Relaxed point defects in MgSnAu2O4 (Pnnm)

Each is one defect in a periodic cell, named by the atoms that it adds and removes. Nearby atoms may have rearranged, and its site needn't be the most stable one. Unless it was free, the lattice is the bulk crystal's, which may come from another functional.

Sn in place of one Mg atom (Au48Mg23O96Sn25, charge +2), loosely relaxed in r2SCAN:
192
Lattice="0 -10.9374 -9.5428 0 10.9374 -9.5428 12.3172 0 -9.5428" pbc="T T T"
O 11.283 -1.841 -25.476
Mg 12.315 -0.001 -25.383
O 11.344 -4.521 -23.873
O 7.21 0.887 -23.865
Au 9.285 0.923 -23.868
O 11.338 0.946 -23.864
Mg 12.315 -5.448 -22.276
O 7.141 -1.791 -22.27
Au 9.187 -1.813 -22.275
O 11.265 -1.847 -22.275
Sn 6.172 0.002 -22.271
O 11.261 3.616 -22.269
Au 9.181 3.654 -22.273
Au 9.292 -4.551 -20.677
O 11.343 -4.526 -20.681
Mg 6.176 -2.738 -20.676
O 5.132 -0.885 -20.672
O 7.226 0.887 -20.684
Au 9.3 0.923 -20.683
O 11.346 0.941 -20.68
Mg 6.176 2.737 -20.681
Au 9.275 6.381 -20.675
O 11.328 6.38 -20.668
Sn 12.308 8.134 -20.706
Au 9.181 -7.294 -19.086
O 11.279 -7.347 -19.086
Mg 12.313 -5.439 -19.086
O 5.184 -3.674 -19.086
O 11.269 -1.852 -19.086
O 7.149 -1.799 -19.086
Au 9.194 -1.818 -19.086
Sn 6.199 0 -19.086
Au 3.177 1.806 -19.086
O 5.215 1.79 -19.086
O 11.269 3.613 -19.086
O 7.141 3.682 -19.086
Au 9.188 3.651 -19.086
O 11.258 9.115 -19.086
O 11.342 -9.999 -17.522
O 7.215 -4.59 -17.497
Au 9.292 -4.551 -17.494
O 11.343 -4.526 -17.491
Mg 6.176 -2.738 -17.496
O 0.974 -0.941 -17.523
Au 3.067 -0.915 -17.505
O 5.132 -0.885 -17.5
O 7.226 0.887 -17.488
Au 9.3 0.923 -17.489
O 11.346 0.941 -17.492
Mg 6.176 2.737 -17.491
O 5.113 4.578 -17.493
O 7.204 6.358 -17.493
Au 9.275 6.381 -17.496
O 11.328 6.381 -17.504
Sn 12.308 8.135 -17.466
O 7.127 -7.265 -15.91
Au 9.171 -7.284 -15.914
O 11.256 -7.318 -15.904
Sn 6.158 -5.47 -15.907
Mg 12.315 -5.448 -15.896
Au 3.146 -3.655 -15.915
O 5.19 -3.674 -15.91
O 1.061 -3.622 -15.904
O 7.141 -1.791 -15.901
Au 9.186 -1.813 -15.897
O 11.265 -1.847 -15.897
Sn 6.172 0.002 -15.901
O 1.033 1.84 -15.933
Au 3.13 1.806 -15.923
O 5.181 1.787 -15.909
O 11.261 3.616 -15.903
O 7.134 3.677 -15.898
Au 9.181 3.654 -15.899
Sn 6.158 5.468 -15.9
O 5.183 7.259 -15.898
O 7.136 9.149 -15.909
Au 9.187 9.129 -15.922
Mg 6.152 -8.203 -14.316
Au 3.026 -6.393 -14.309
O 5.103 -6.353 -14.318
O 7.213 -4.587 -14.318
Au 9.29 -4.547 -14.309
O 11.344 -4.522 -14.299
Sn 0.001 -2.736 -14.302
Mg 6.165 -2.736 -14.316
O 0.979 -0.948 -14.321
Au 3.031 -0.924 -14.325
O 5.106 -0.888 -14.322
O 7.21 0.887 -14.307
Au 9.285 0.923 -14.304
O 11.338 0.946 -14.308
Sn -0.001 2.735 -14.301
Mg 6.152 2.734 -14.313
Sn 12.316 2.735 -14.328
O 0.973 4.52 -14.33
Au 3.026 4.545 -14.32
O 5.103 4.585 -14.311
O 7.213 6.351 -14.311
Au 9.29 6.391 -14.319
Mg 6.165 8.201 -14.313
O 5.181 -9.151 -12.72
Au 3.13 -9.131 -12.706
O 7.134 -7.26 -12.731
Sn 6.158 -5.47 -12.729
Au 3.136 -3.656 -12.73
O 5.183 -3.679 -12.731
O 1.055 -3.618 -12.727
O 7.135 -1.789 -12.72
Au 9.186 -1.808 -12.707
O 11.283 -1.842 -12.696
Mg 0 -0.001 -12.717
Sn 6.144 -0.004 -12.728
O 1.051 1.845 -12.732
Au 3.13 1.811 -12.732
O 5.176 1.789 -12.727
O 11.256 3.62 -12.725
O 7.127 3.672 -12.719
Au 9.171 3.653 -12.715
Mg 0.001 5.446 -12.733
Sn 6.158 5.468 -12.722
O 1.06 7.316 -12.725
Au 3.146 7.282 -12.715
O 5.19 7.263 -12.719
Sn 0.009 -8.137 -11.162
O 0.989 -6.383 -11.125
Au 3.041 -6.382 -11.132
O 5.113 -6.359 -11.135
O 7.204 -4.58 -11.135
Sn 0 -2.731 -11.136
Mg 6.14 -2.738 -11.138
O 0.97 -0.942 -11.137
Au 3.016 -0.925 -11.14
O 5.091 -0.889 -11.141
O 7.184 0.883 -11.129
Au 9.25 0.912 -11.125
O 11.342 0.938 -11.107
Sn 0 2.73 -11.136
Mg 6.141 2.737 -11.133
O 0.974 4.524 -11.138
Au 3.024 4.549 -11.134
O 5.102 4.588 -11.132
O 7.215 6.348 -11.132
O 0.974 9.997 -11.107
Au 3.066 10.022 -11.125
O 1.06 -9.116 -9.543
Sn 6.158 -5.47 -9.543
Au 3.128 -3.654 -9.543
O 5.175 -3.683 -9.543
O 1.047 -3.615 -9.543
O 7.102 -1.792 -9.543
Au 9.139 -1.808 -9.543
Mg -0.001 -0.001 -9.543
Sn 6.117 -0.002 -9.543
Au 3.123 1.815 -9.543
O 5.168 1.797 -9.543
O 1.047 1.85 -9.543
O 7.132 3.672 -9.543
Mg 0.003 5.437 -9.543
Sn 6.158 5.468 -9.543
O 1.037 7.345 -9.543
Au 3.135 7.291 -9.543
O 0.989 -6.382 -7.961
Au 3.041 -6.382 -7.954
Sn 0 -2.731 -7.951
O 7.184 0.883 -7.957
Au 9.25 0.912 -7.962
Sn 0 2.729 -7.951
Mg 6.141 2.736 -7.953
Au 3.024 4.548 -7.951
O 5.102 4.588 -7.955
Sn 0.009 -8.137 -7.924
Mg 6.14 -2.738 -7.949
O 0.97 -0.942 -7.95
Au 3.016 -0.925 -7.946
O 5.091 -0.889 -7.945
O 0.974 4.524 -7.948
Au 3.136 -3.656 -6.356
O 1.055 -3.618 -6.36
Mg 0 -0.001 -6.369
Sn 6.144 -0.004 -6.359
O 1.051 1.845 -6.354
Au 3.13 1.811 -6.354
O 5.175 1.789 -6.359
Mg 0.002 5.446 -6.353
Sn 0.001 -2.737 -4.785
O 0.979 -0.948 -4.765
Au 3.031 -0.924 -4.76
O 5.106 -0.888 -4.764
O 0.973 4.52 -4.755
Mg -0.001 -0.001 -3.245
O 1.033 1.84 -3.153
Sn 0 0 -0.001

Mg in place of one Sn atom (Au48Mg25O96Sn23, charge -1, atomic moments summing to 1 μB), loosely relaxed in r2SCAN:
192
Lattice="0 -10.9374 -9.5428 0 10.9374 -9.5428 12.3172 0 -9.5428" pbc="T T T"
O 11.326 0.92 -27.038
Mg 12.303 0.058 -25.486
O 11.264 -1.857 -25.446
O 11.342 -4.525 -23.851
O 7.205 0.883 -23.857
Au 9.29 0.914 -23.854
O 11.324 0.933 -23.837
O 11.262 -1.851 -22.264
O 7.131 -1.79 -22.268
Au 9.184 -1.814 -22.266
Sn 6.152 0.002 -22.268
Mg 12.314 0.01 -22.279
O 11.269 3.613 -22.273
Au 9.195 3.653 -22.268
Au 9.298 -4.549 -20.675
O 11.345 -4.525 -20.669
Mg 6.158 -2.735 -20.676
Sn 12.316 -2.74 -20.674
O 5.103 -0.886 -20.679
O 7.206 0.886 -20.678
Au 9.29 0.922 -20.676
O 11.339 0.941 -20.671
Mg 6.15 2.733 -20.674
Au 9.294 6.393 -20.676
O 11.342 6.413 -20.683
Au 9.218 -7.278 -19.095
O 11.257 -7.294 -19.104
O 5.187 -3.683 -19.087
O 7.13 -1.786 -19.087
Au 9.183 -1.808 -19.087
O 11.263 -1.842 -19.087
Sn 6.149 0.006 -19.087
Au 3.098 1.809 -19.096
O 5.168 1.791 -19.086
O 11.264 3.617 -19.088
O 7.132 3.673 -19.083
Au 9.184 3.654 -19.087
Sn 6.155 5.465 -19.081
Mg 12.316 5.469 -19.089
O 11.265 9.081 -19.088
Mg 12.304 -10.879 -19.048
Au 9.328 -10.028 -17.496
O 5.111 -6.357 -17.495
O 7.207 -4.582 -17.495
Au 9.288 -4.536 -17.494
O 11.328 -4.51 -17.496
Mg 6.158 -2.735 -17.495
Sn 12.315 -2.742 -17.496
O 0.989 -0.958 -17.494
Au 3.028 -0.934 -17.493
O 5.109 -0.887 -17.495
O 7.206 0.888 -17.495
Au 9.289 0.922 -17.494
O 11.342 0.942 -17.495
Mg 6.138 2.734 -17.495
O 5.1 4.587 -17.495
O 7.213 6.352 -17.495
Au 9.294 6.389 -17.495
O 11.342 6.413 -17.496
O 7.149 -7.26 -15.904
Au 9.218 -7.28 -15.897
O 11.257 -7.295 -15.89
Sn 6.168 -5.475 -15.903
Au 3.134 -3.663 -15.903
O 5.187 -3.683 -15.903
O 1.054 -3.625 -15.904
O 7.13 -1.786 -15.903
Au 9.183 -1.806 -15.903
O 11.263 -1.843 -15.904
Sn 6.149 0.006 -15.903
O 1.06 1.827 -15.888
Au 3.1 1.811 -15.897
O 5.169 1.791 -15.905
O 11.264 3.617 -15.903
O 7.132 3.673 -15.908
Au 9.185 3.654 -15.905
Sn 6.154 5.465 -15.909
Mg 12.316 5.469 -15.902
O 5.185 7.26 -15.905
O 7.133 9.146 -15.905
Au 9.187 9.127 -15.911
Sn 0 2.735 -14.399
Mg 6.167 -8.202 -14.316
Au 3.027 -6.39 -14.315
O 5.111 -6.355 -14.312
O 7.214 -4.583 -14.311
Au 9.298 -4.55 -14.315
O 11.345 -4.526 -14.323
Sn 0.001 -2.728 -14.317
Mg 6.158 -2.734 -14.314
Sn 12.316 -2.74 -14.317
O 0.972 -0.942 -14.322
Au 3.018 -0.919 -14.315
O 5.102 -0.886 -14.311
O 7.207 0.886 -14.312
Au 9.29 0.92 -14.315
O 11.34 0.94 -14.321
Mg 6.151 2.733 -14.316
O 0.993 4.536 -14.294
Au 3.027 4.555 -14.311
O 5.112 4.586 -14.314
O 7.212 6.352 -14.318
Au 9.294 6.39 -14.316
Mg 6.159 8.203 -14.317
Au 3.121 -9.122 -12.721
O 5.178 -9.144 -12.727
O 7.138 -7.263 -12.719
Mg 0.003 -5.478 -12.713
Sn 6.165 -5.47 -12.722
Au 3.133 -3.656 -12.723
O 5.186 -3.678 -12.722
O 1.055 -3.616 -12.727
O 11.262 -1.851 -12.727
O 7.131 -1.79 -12.722
Au 9.184 -1.814 -12.723
Sn 6.152 0.002 -12.722
Mg 12.314 0.01 -12.713
Au 3.122 1.816 -12.725
O 5.179 1.794 -12.719
O 1.047 1.856 -12.729
O 11.27 3.614 -12.719
O 7.139 3.675 -12.727
Au 9.196 3.653 -12.721
Mg 0.003 5.459 -12.736
Sn 6.165 5.467 -12.725
O 1.055 7.32 -12.721
Au 3.133 7.282 -12.723
O 5.186 7.259 -12.725
O 0.993 -6.401 -11.154
O 11.324 0.933 -11.154
Sn -0.001 2.735 -11.155
Au 3.027 -6.384 -11.136
O 5.111 -6.351 -11.133
O 7.213 -4.585 -11.129
Mg 6.159 -2.734 -11.13
O 0.975 -0.943 -11.14
Au 3.023 -0.924 -11.132
O 5.104 -0.883 -11.129
O 7.206 0.883 -11.133
Au 9.29 0.915 -11.136
Mg 6.166 2.736 -11.131
O 0.977 4.529 -11.128
Au 3.027 4.547 -11.133
O 5.11 4.583 -11.135
O 7.214 6.354 -11.136
Sn 0.001 8.21 -11.132
Au 3.019 10.018 -11.131
Sn 0 -8.202 -11.05
O 1.059 -9.111 -9.559
Mg 0.012 -5.526 -9.505
Au 3.129 -3.657 -9.537
O 5.184 -3.677 -9.542
O 1.052 -3.611 -9.546
O 7.133 -1.792 -9.542
Au 9.188 -1.812 -9.537
Mg 0.001 0 -9.546
Sn 6.162 0.004 -9.538
Au 3.132 1.814 -9.543
O 5.185 1.796 -9.54
O 1.053 1.852 -9.546
O 7.149 3.678 -9.543
Sn 6.167 5.462 -9.544
O 1.054 7.312 -9.544
Au 3.134 7.275 -9.545
Mg 0 -8.203 -7.953
O 0.991 -6.388 -7.953
Au 2.989 -6.379 -7.954
Mg 6.159 -2.734 -7.952
O 0.975 -0.944 -7.953
Au 3.023 -0.921 -7.952
O 5.104 -0.884 -7.952
O 7.217 0.882 -7.952
Sn 0 2.735 -7.953
Mg 6.179 2.735 -7.952
O 0.975 4.527 -7.952
Au 3.028 4.547 -7.951
Sn 0.002 8.211 -7.953
Mg 0.013 -5.526 -6.401
Au 3.13 -3.659 -6.369
O 1.052 -3.611 -6.36
Mg 0.002 0 -6.359
Sn 6.163 0.004 -6.367
Au 3.132 1.814 -6.361
O 5.185 1.795 -6.365
O 1.053 1.852 -6.36
O 0.975 -0.943 -4.765
Au 3.023 -0.922 -4.773
O 5.105 -0.883 -4.776
Sn 0 2.735 -4.751
O 0.978 4.529 -4.778
O 1.047 1.856 -3.175
O 0.972 -0.942 -1.583

Mg in place of one Sn atom (Au48Mg25O96Sn23, charge -2), loosely relaxed in r2SCAN:
192
Lattice="0 -10.9374 -9.5428 0 10.9374 -9.5428 12.3172 0 -9.5428" pbc="T T T"
O 11.332 0.92 -27.039
Mg 12.3 0.062 -25.487
O 11.266 -1.858 -25.445
O 11.344 -4.525 -23.852
O 7.203 0.883 -23.856
Au 9.29 0.915 -23.849
O 11.326 0.933 -23.832
O 11.263 -1.851 -22.263
O 7.128 -1.791 -22.268
Au 9.183 -1.814 -22.265
Sn 6.152 0.001 -22.269
Mg 12.314 0.011 -22.278
O 11.271 3.614 -22.269
Au 9.194 3.652 -22.264
Au 9.299 -4.547 -20.676
O 11.348 -4.526 -20.669
Mg 6.158 -2.735 -20.676
Sn 12.316 -2.74 -20.674
O 5.105 -0.887 -20.679
O 7.206 0.885 -20.678
Au 9.29 0.92 -20.674
O 11.341 0.94 -20.668
Mg 6.149 2.732 -20.674
Au 9.294 6.391 -20.673
O 11.344 6.412 -20.682
Au 9.217 -7.276 -19.099
O 11.257 -7.293 -19.107
O 5.188 -3.682 -19.087
O 7.128 -1.786 -19.087
Au 9.182 -1.807 -19.087
O 11.263 -1.841 -19.087
Sn 6.148 0.006 -19.087
Au 3.1 1.807 -19.101
O 5.172 1.79 -19.088
O 11.264 3.618 -19.086
O 7.13 3.673 -19.082
Au 9.183 3.653 -19.084
Sn 6.152 5.465 -19.081
Mg 12.315 5.47 -19.088
O 11.267 9.08 -19.089
Mg 12.301 -10.875 -19.047
Au 9.33 -10.034 -17.496
O 5.111 -6.357 -17.495
O 7.205 -4.581 -17.495
Au 9.288 -4.537 -17.494
O 11.328 -4.509 -17.496
Mg 6.158 -2.734 -17.495
Sn 12.315 -2.742 -17.496
O 0.989 -0.959 -17.495
Au 3.029 -0.931 -17.493
O 5.111 -0.888 -17.495
O 7.205 0.888 -17.495
Au 9.288 0.924 -17.495
O 11.342 0.942 -17.496
Mg 6.133 2.734 -17.496
O 5.103 4.588 -17.496
O 7.212 6.353 -17.495
Au 9.293 6.389 -17.495
O 11.343 6.413 -17.495
O 7.144 -7.259 -15.903
Au 9.216 -7.278 -15.891
O 11.257 -7.294 -15.885
Sn 6.168 -5.475 -15.902
Au 3.134 -3.663 -15.905
O 5.188 -3.683 -15.903
O 1.054 -3.626 -15.904
O 7.128 -1.786 -15.903
Au 9.182 -1.806 -15.905
O 11.263 -1.842 -15.905
Sn 6.148 0.006 -15.903
O 1.059 1.827 -15.885
Au 3.1 1.809 -15.893
O 5.173 1.79 -15.903
O 11.264 3.617 -15.905
O 7.13 3.673 -15.908
Au 9.183 3.654 -15.907
Sn 6.151 5.465 -15.91
Mg 12.315 5.47 -15.903
O 5.187 7.262 -15.905
O 7.13 9.144 -15.905
Au 9.186 9.123 -15.909
Sn -0.001 2.735 -14.398
Mg 6.167 -8.202 -14.316
Au 3.026 -6.389 -14.317
O 5.111 -6.354 -14.312
O 7.212 -4.582 -14.311
Au 9.299 -4.549 -14.314
O 11.348 -4.526 -14.323
Sn 0.001 -2.727 -14.317
Mg 6.158 -2.734 -14.314
Sn 12.316 -2.741 -14.317
O 0.969 -0.942 -14.323
Au 3.018 -0.921 -14.314
O 5.104 -0.887 -14.311
O 7.206 0.885 -14.312
Au 9.29 0.92 -14.318
O 11.341 0.939 -14.324
Mg 6.15 2.733 -14.316
O 0.991 4.536 -14.289
Au 3.027 4.553 -14.305
O 5.114 4.586 -14.313
O 7.211 6.352 -14.319
Au 9.294 6.388 -14.319
Mg 6.158 8.203 -14.318
Au 3.122 -9.122 -12.725
O 5.181 -9.144 -12.728
O 7.136 -7.263 -12.719
Mg 0.003 -5.478 -12.714
Sn 6.165 -5.47 -12.722
Au 3.134 -3.655 -12.724
O 5.188 -3.678 -12.722
O 1.053 -3.616 -12.728
O 11.263 -1.852 -12.728
O 7.128 -1.791 -12.722
Au 9.183 -1.814 -12.724
Sn 6.151 0.002 -12.722
Mg 12.314 0.01 -12.714
Au 3.122 1.816 -12.72
O 5.181 1.794 -12.719
O 1.046 1.856 -12.726
O 11.271 3.614 -12.722
O 7.136 3.675 -12.728
Au 9.195 3.653 -12.725
Mg 0.002 5.459 -12.735
Sn 6.165 5.467 -12.726
O 1.054 7.321 -12.72
Au 3.134 7.283 -12.723
O 5.189 7.259 -12.726
O 0.991 -6.401 -11.159
O 11.326 0.933 -11.16
Sn 0 2.735 -11.155
Au 3.027 -6.385 -11.143
O 5.114 -6.352 -11.134
O 7.211 -4.585 -11.129
Mg 6.158 -2.734 -11.13
O 0.973 -0.943 -11.139
Au 3.023 -0.922 -11.13
O 5.106 -0.884 -11.129
O 7.203 0.883 -11.134
Au 9.29 0.916 -11.143
Mg 6.167 2.736 -11.131
O 0.975 4.53 -11.124
Au 3.026 4.548 -11.13
O 5.111 4.584 -11.136
O 7.212 6.356 -11.136
Sn 0.001 8.21 -11.131
Au 3.018 10.015 -11.132
Sn 0 -8.202 -11.05
O 1.059 -9.111 -9.563
Mg 0.015 -5.53 -9.503
Au 3.13 -3.654 -9.541
O 5.187 -3.676 -9.543
O 1.05 -3.61 -9.546
O 7.13 -1.793 -9.543
Au 9.187 -1.815 -9.54
Mg 0.002 -0.001 -9.545
Sn 6.165 0.003 -9.538
Au 3.134 1.815 -9.542
O 5.187 1.796 -9.54
O 1.053 1.852 -9.544
O 7.144 3.679 -9.544
Sn 6.168 5.462 -9.545
O 1.054 7.311 -9.544
Au 3.134 7.274 -9.544
Mg 0.001 -8.203 -7.952
O 0.984 -6.388 -7.953
Au 2.987 -6.373 -7.953
Mg 6.158 -2.734 -7.953
O 0.973 -0.943 -7.953
Au 3.023 -0.92 -7.952
O 5.105 -0.884 -7.952
O 7.214 0.881 -7.953
Sn 0 2.735 -7.953
Mg 6.183 2.735 -7.952
O 0.975 4.527 -7.952
Au 3.029 4.545 -7.951
Sn 0.002 8.212 -7.953
Mg 0.015 -5.53 -6.402
Au 3.131 -3.654 -6.366
O 1.05 -3.61 -6.36
Mg 0.002 -0.001 -6.36
Sn 6.165 0.004 -6.367
Au 3.133 1.815 -6.364
O 5.187 1.796 -6.365
O 1.053 1.852 -6.362
O 0.973 -0.943 -4.766
Au 3.023 -0.92 -4.776
O 5.106 -0.884 -4.777
Sn 0 2.735 -4.751
O 0.975 4.53 -4.781
O 1.046 1.856 -3.179
O 0.969 -0.942 -1.583
